Relaxed structures: I4/mmm Hf3Te2(001) on C2/c NdNbO4(110)

7 cells of Hf3Te2(001) on 3 of NdNbO4(110), with [1-10] along [001]; the film is strained by +3.8% and −1.5% in the plane and −0.4% along its normal. The learned potential PET-MAD placed the film on the substrate, for up to three pairs of terminations. DFT then relaxed up to 6 Å on each side of the interface, with the rest of the substrate held and the rest of the film rigid, and the same atoms of each slab alone.

The interface (42 Hf, 24 Nb, 24 Nd, 96 O and 28 Te atoms), relaxed in r2SCAN+rVV10:
214
Lattice="5.1568 0 0 -1.9687 18.7984 0 0 0 50.4" pbc="T T F"
O 4.138 0.091 6.846
O 1.763 6.357 6.846
O -0.612 12.623 6.846
Nd 0.214 4.492 7.163
Nd 2.995 10.758 7.163
Nd 0.62 17.024 7.163
O 1.102 2.313 7.49
O 3.884 8.579 7.49
O 1.508 14.845 7.49
O 3.747 2.91 7.82
O 1.372 9.176 7.82
O -1.004 15.442 7.82
Nb -0.086 0.986 8.136
Nb 2.696 7.252 8.136
Nb 0.321 13.518 8.136
O 4.016 5.895 8.442
O 1.641 12.161 8.442
O -0.734 18.427 8.442
O 1.361 4.463 9.089
O -1.014 10.729 9.089
O 1.768 16.995 9.089
Nb 2.56 3.004 9.301
Nb 0.185 9.271 9.301
Nb 2.966 15.537 9.301
O 3.965 1.111 9.717
O 1.589 7.377 9.717
O -0.786 13.643 9.717
O 1.43 1.789 10.232
O 4.212 8.055 10.232
O 1.837 14.321 10.232
O 3.68 3.745 10.58
O 1.305 10.011 10.58
O -1.07 16.277 10.58
Nd -0.076 5.798 10.654
Nd 2.706 12.064 10.654
Nd 0.331 18.33 10.654
Nd 4.884 2.151 11.995
Nd 2.509 8.417 11.995
Nd 0.134 14.684 11.995
O 1.12 4.173 12.05
O 3.902 10.439 12.05
O 1.527 16.705 12.05
O 3.446 6.157 12.476
O 1.071 12.424 12.476
O -1.304 18.69 12.476
O 3.243 0.552 12.795
O 0.867 6.818 12.795
O 3.649 13.084 12.795
Nb 2.305 4.854 13.299
Nb -0.07 11.12 13.299
Nb 2.712 17.386 13.299
O 3.491 3.452 13.543
O 1.115 9.718 13.543
O -1.26 15.984 13.543
O 0.917 2.12 14.084
O 3.699 8.386 14.084
O 1.324 14.652 14.084
Nb 2.102 0.719 14.328
Nb -0.273 6.985 14.328
Nb 2.509 13.251 14.328
O 1.165 5.021 14.832
O 3.947 11.287 14.832
O 1.571 17.553 14.832
O 3.743 5.681 15.15
O 1.368 11.947 15.15
O -1.007 18.213 15.15
O 3.287 1.4 15.576
Nd 4.681 3.421 15.632
O 0.912 7.666 15.576
Nd 2.305 9.687 15.632
O 3.694 13.932 15.576
Nd -0.07 15.953 15.632
Nd 2.102 6.05 16.901
Nd -0.273 12.316 16.901
Nd 2.509 18.582 16.901
O 0.714 1.805 16.956
O 3.495 8.071 16.956
O 1.12 14.337 16.956
O 3.039 3.79 17.382
O 0.664 10.056 17.382
O 3.446 16.322 17.382
O 0.461 4.45 17.701
O 3.243 10.716 17.701
O 0.867 16.982 17.701
Nb 1.899 2.486 18.205
Nb -0.476 8.752 18.205
Nb 2.305 15.018 18.205
O 3.084 1.085 18.448
O 0.709 7.351 18.448
O 3.491 13.617 18.448
O 3.292 6.019 18.99
O 0.917 12.285 18.99
O -1.458 18.551 18.99
Nb 4.477 4.617 19.233
Nb 2.102 10.883 19.233
Nb -0.273 17.149 19.233
O 0.758 2.653 19.737
O 3.54 8.919 19.737
O 1.165 15.185 19.737
O 3.337 3.313 20.056
O 0.962 9.579 20.056
O -1.413 15.846 20.056
Nd 4.269 1.056 20.546
O 0.512 5.292 20.471
O 3.292 11.56 20.471
Nd -0.483 13.586 20.547
O 0.918 17.827 20.469
Nd 1.891 7.323 20.552
Nd 1.714 3.669 21.797
Nd -0.675 9.945 21.805
Nd 2.107 16.205 21.793
O 3.06 5.716 21.907
O 0.688 11.978 21.895
O -1.685 18.243 21.887
O 2.591 1.427 22.222
O 0.211 7.709 22.236
O 2.996 13.963 22.236
O 0.065 2.095 22.691
O 2.827 8.373 22.692
O 0.457 14.635 22.674
Nb 1.452 0.194 23.12
Nb 4.238 6.462 23.14
Nb 1.847 12.733 23.141
O 0.258 4.98 23.306
O 3.019 11.248 23.32
O 0.664 17.521 23.31
O 2.83 3.577 23.981
O 0.394 9.866 24.005
O 3.184 16.123 23.971
Nb -0.67 14.745 24.244
Nb 4.137 2.216 24.289
Nb 1.713 8.506 24.265
O 0.304 0.311 24.622
O 3.1 6.583 24.642
O 0.654 12.855 24.613
O 2.948 0.889 24.95
O 0.566 7.148 24.916
O 3.285 13.416 24.908
Nd 1.456 4.974 25.187
Nd -0.98 11.264 25.234
Nd 1.837 17.52 25.207
O 0.273 15.631 25.529
O -0.05 3.09 25.577
O 2.668 9.385 25.561
Te 0.706 0.291 28.289
Te 3.357 2.987 28.312
Te 3.551 8.339 28.324
Te 1.082 11.03 28.303
Te -1.423 13.722 28.313
Te 0.855 5.688 28.382
Te 1.236 16.385 28.378
Hf 3.283 0.301 29.642
Hf 0.777 2.969 29.634
Hf 0.978 8.363 29.644
Hf 1.153 13.71 29.641
Hf 3.448 5.662 29.674
Hf 3.646 11.028 29.657
Hf -1.333 16.408 29.664
Hf 0.703 0.305 31.328
Hf 3.359 2.967 31.333
Hf 3.558 8.348 31.338
Hf 1.06 11.034 31.33
Hf -1.425 13.72 31.332
Hf 1.251 16.405 31.349
Hf 0.879 5.662 31.353
Hf 3.289 0.292 33.04
Hf 0.798 2.978 33.04
Hf 3.464 5.663 33.04
Hf 0.972 8.349 33.04
Hf 3.638 11.034 33.04
Hf 1.147 13.72 33.04
Hf -1.345 16.405 33.04
Te 0.709 0.289 34.348
Te 3.374 2.974 34.348
Te 0.883 5.66 34.348
Te 3.549 8.345 34.348
Te 1.057 11.031 34.348
Te -1.434 13.716 34.348
Te 1.232 16.402 34.348
Te 3.289 0.289 37.441
Te 0.798 2.974 37.441
Te 3.463 5.66 37.441
Te 0.972 8.345 37.441
Te 3.638 11.031 37.441
Te 1.146 13.716 37.441
Te -1.345 16.402 37.441
Hf 0.714 0.292 38.749
Hf 3.379 2.977 38.749
Hf 0.888 5.662 38.749
Hf 3.553 8.348 38.749
Hf 1.062 11.034 38.749
Hf -1.429 13.719 38.749
Hf 1.236 16.404 38.749
Hf 3.291 0.29 40.431
Hf 0.8 2.975 40.431
Hf 3.466 5.661 40.431
Hf 0.974 8.346 40.431
Hf 3.64 11.032 40.431
Hf 1.149 13.717 40.431
Hf -1.343 16.403 40.431
Hf 0.712 0.289 42.102
Hf 3.377 2.975 42.102
Hf 0.886 5.66 42.102
Hf 3.552 8.346 42.102
Hf 1.06 11.031 42.102
Hf -1.431 13.717 42.102
Hf 1.234 16.402 42.102
Te 3.29 0.286 43.415
Te 0.799 2.972 43.415
Te 3.465 5.657 43.415
Te 0.973 8.343 43.415
Te 3.639 11.029 43.415
Te 1.147 13.714 43.415
Te -1.344 16.399 43.415

The strained slab of I4/mmm Hf3Te2(001) alone (42 Hf and 28 Te atoms), relaxed in r2SCAN+rVV10:
70
Lattice="5.1568 0 0 -1.9687 18.7984 0 0 0 28.8" pbc="T T F"
Te 0.762 0.295 6.838
Te 3.427 2.981 6.838
Te 0.936 5.666 6.838
Te 3.602 8.351 6.838
Te 1.11 11.037 6.838
Te -1.381 13.723 6.838
Te 1.284 16.408 6.838
Hf 3.34 0.295 8.165
Hf 0.849 2.98 8.165
Hf 3.514 5.666 8.165
Hf 1.023 8.351 8.165
Hf 3.689 11.037 8.165
Hf 1.197 13.722 8.165
Hf -1.294 16.408 8.165
Hf 0.762 0.295 9.845
Hf 3.427 2.98 9.845
Hf 0.936 5.666 9.845
Hf 3.602 8.351 9.845
Hf 1.11 11.037 9.845
Hf -1.381 13.722 9.845
Hf 1.285 16.408 9.845
Hf 3.341 0.296 11.546
Hf 0.849 2.981 11.546
Hf 3.515 5.667 11.546
Hf 1.023 8.352 11.546
Hf 3.689 11.038 11.546
Hf 1.198 13.723 11.546
Hf -1.294 16.409 11.546
Te 0.76 0.292 12.854
Te 3.425 2.978 12.854
Te 0.934 5.663 12.854
Te 3.6 8.349 12.854
Te 1.109 11.034 12.854
Te -1.383 13.72 12.854
Te 1.283 16.405 12.854
Te 3.34 0.292 15.946
Te 0.849 2.978 15.946
Te 3.515 5.664 15.946
Te 1.023 8.349 15.946
Te 3.689 11.034 15.946
Te 1.198 13.72 15.946
Te -1.294 16.405 15.946
Hf 0.765 0.295 17.255
Hf 3.43 2.981 17.255
Hf 0.939 5.666 17.255
Hf 3.604 8.352 17.255
Hf 1.113 11.037 17.255
Hf -1.378 13.723 17.255
Hf 1.287 16.408 17.255
Hf 3.343 0.294 18.937
Hf 0.851 2.979 18.937
Hf 3.517 5.665 18.937
Hf 1.026 8.35 18.937
Hf 3.691 11.036 18.937
Hf 1.2 13.721 18.937
Hf -1.292 16.407 18.937
Hf 0.763 0.293 20.607
Hf 3.428 2.978 20.607
Hf 0.937 5.664 20.607
Hf 3.603 8.349 20.607
Hf 1.111 11.035 20.607
Hf -1.38 13.72 20.607
Hf 1.286 16.406 20.607
Te 3.342 0.29 21.921
Te 0.85 2.976 21.921
Te 3.516 5.661 21.921
Te 1.024 8.347 21.921
Te 3.69 11.032 21.921
Te 1.199 13.718 21.921
Te -1.293 16.403 21.921
